Relaxed crystal structures

Cs3YSb2O6 (P-3m1), relaxed in r2SCAN+rVV10:
{"group": "P-3m1", "cell": {"a": 6.223, "c": 7.768}, "sites": [["Cs", "1a", 0, 0, 0], ["Cs", "2d", "1/3", "2/3", 0.3243], ["Y", "1b", 0, 0, 0.5], ["Sb", "2d", "1/3", "2/3", 0.7839], ["O", "6i", 0.1736, 0.8264, 0.6687]]}

Y3Sb5O12 (I-43m), relaxed in r2SCAN+rVV10:
{"group": "I-43m", "cell": {"a": 10.727}, "sites": [["Y", "12d", 0.25, 0.5, 0], ["Sb", "12e", 0.2804, 0, 0], ["Sb", "8c", 0.2587, 0.2587, 0.2587], ["O", "24g", 0.1393, 0.1393, 0.3394], ["O", "24g", 0.1003, 0.1003, 0.6044]]}

CsSbO2 (Pbcm), relaxed in r2SCAN+rVV10:
{"group": "Pbcm", "cell": {"a": 8.021, "b": 8.039, "c": 5.874}, "sites": [["Cs", "4d", 0.1238, 0.9058, 0.25], ["Sb", "4d", 0.373, 0.3766, 0.25], ["O", "4c", 0.2587, 0.25, 0], ["O", "4d", 0.2244, 0.5568, 0.25]]}

YSbO3 (P21/c), relaxed in r2SCAN+rVV10:
{"group": "P2_1/c", "cell": {"a": 10.813, "b": 5.555, "c": 5.383, "beta": 89.8}, "sites": [["Y", "4e", 0.1006, -0.0286, 0.2542], ["Sb", "4e", 0.3574, 0.4573, 0.2389], ["O", "4e", 0.0185, 0.245, 0.0005], ["O", "4e", 0.2968, 0.1541, 1.0724], ["O", "4e", 0.2227, 0.6366, 0.1196]]}

Sb2O3 (C2/m), relaxed in r2SCAN+rVV10:
{"group": "C2/m", "cell": {"a": 13.595, "b": 7.692, "c": 7.112, "beta": 110.66}, "sites": [["Sb", "4i", 0.125, 0, 0.7814], ["Sb", "4i", 0.3608, 0, 0.2329], ["Sb", "8j", 0.1301, 0.237, 0.2299], ["O", "4i", 0.0977, 0, 0.2974], ["O", "8j", 0.2831, 0.1892, 0.31], ["O", "4i", 0.2788, 0, 0.9425], ["O", "8j", 0.0931, 0.1933, 0.9378]]}

Sb2O3 (P21/m), relaxed in r2SCAN+rVV10:
{"group": "P2_1/m", "cell": {"a": 7.097, "b": 4.119, "c": 5.698, "beta": 95.36}, "sites": [["Sb", "2e", 0.9169, 0.25, 0.2044], ["Sb", "2e", 0.4062, 0.25, 0.2877], ["O", "2e", 0.0243, 0.25, 0.8871], ["O", "2e", 0.1552, 0.25, 0.4115], ["O", "2e", 0.5521, 0.25, 0.6069]]}

Sb2O3 (C2/m), relaxed in r2SCAN+rVV10:
{"group": "C2/m", "cell": {"a": 12.713, "b": 4.155, "c": 8.651, "beta": 127.12}, "sites": [["Sb", "4i", 0.38, 0, 0.0865], ["Sb", "4i", 0.1924, 0, 0.5837], ["O", "4i", 0.1851, 0, 0.967], ["O", "4i", 0.3609, 0, 0.8447], ["O", "4i", 0.2714, 0, 0.4427]]}

Sb2O3 (P-3c1), relaxed in r2SCAN+rVV10:
{"group": "P-3c1", "cell": {"a": 5.207, "c": 9.38}, "sites": [["Sb", "4d", "1/3", "2/3", 0.3563], ["O", "6f", 0.3596, 0, 0.25]]}

Sb2O3 (P21/c), relaxed in r2SCAN+rVV10:
{"group": "P2_1/n", "cell": {"a": 8.298, "b": 5.747, "c": 7.14, "beta": 90.72}, "sites": [["Sb", "4e", 0.1218, 0.215, 0.9301], ["Sb", "4e", 0.1246, 0.2883, 0.4275], ["O", "4e", 0.1249, 0.8948, 0.0449], ["O", "4e", 0.1107, 0.3923, 0.1637], ["O", "4e", 0.1255, 0.6167, 0.5228]]}

Sb2O3 (P21/c), relaxed in r2SCAN:
{"group": "P2_1/c", "cell": {"a": 7.194, "b": 7.232, "c": 7.212, "beta": 109.17}, "sites": [["Sb", "4e", 0.7661, 0.9369, 0.973], ["Sb", "4e", 0.7288, 0.4312, 0.0151], ["O", "4e", 0.9297, 0.0373, 0.8192], ["O", "4e", 0.6806, 0.1693, 0.0603], ["O", "4e", 0.5693, 0.5255, 0.1785]]}
